Relaxed structures: Fm-3m Rh(100) on P-4m2 AlInAs2(001) [zincblende (100)]

5 cells of Rh(100) on 2 of AlInAs2(001), with [031] along [110]; the film is strained by −2.4% and −2.4% in the plane and +2.1% along its normal. The learned potential PET-MAD placed the film on the substrate, for up to three pairs of terminations. DFT then relaxed up to 6 Å on each side of the interface, with the rest of the substrate held and the rest of the film rigid, and the same atoms of each slab alone.

The strained slab of Fm-3m Rh(100) alone (Rh35), relaxed in r2SCAN+rVV10:
35
Lattice="4.1398 4.1398 0 -4.1398 4.1398 0 0 0 25.6" pbc="T T F"
Rh 0.126 2.071 7.069
Rh -2.358 2.898 7.068
Rh 3.437 3.728 7.069
Rh 0.956 4.555 7.068
Rh -1.529 5.384 7.068
Rh 1.78 2.899 8.942
Rh -0.704 3.727 8.94
Rh -3.187 4.555 8.94
Rh 2.608 5.383 8.944
Rh 0.124 6.211 8.941
Rh 0.123 2.073 10.87
Rh -2.361 2.901 10.87
Rh 3.435 3.729 10.87
Rh 0.951 4.556 10.87
Rh -1.533 5.384 10.869
Rh 1.779 2.902 12.801
Rh -0.705 3.73 12.801
Rh -3.189 4.558 12.801
Rh 2.607 5.386 12.801
Rh 0.123 6.214 12.801
Rh 0.124 2.074 14.734
Rh -2.36 2.902 14.734
Rh 3.436 3.73 14.734
Rh 0.952 4.558 14.734
Rh -1.532 5.386 14.734
Rh 1.78 2.899 16.66
Rh -0.704 3.727 16.66
Rh -3.187 4.555 16.66
Rh 2.608 5.383 16.66
Rh 0.124 6.211 16.66
Rh 0.127 2.072 18.532
Rh -2.357 2.9 18.532
Rh 3.438 3.727 18.532
Rh 0.954 4.555 18.532
Rh -1.529 5.383 18.532
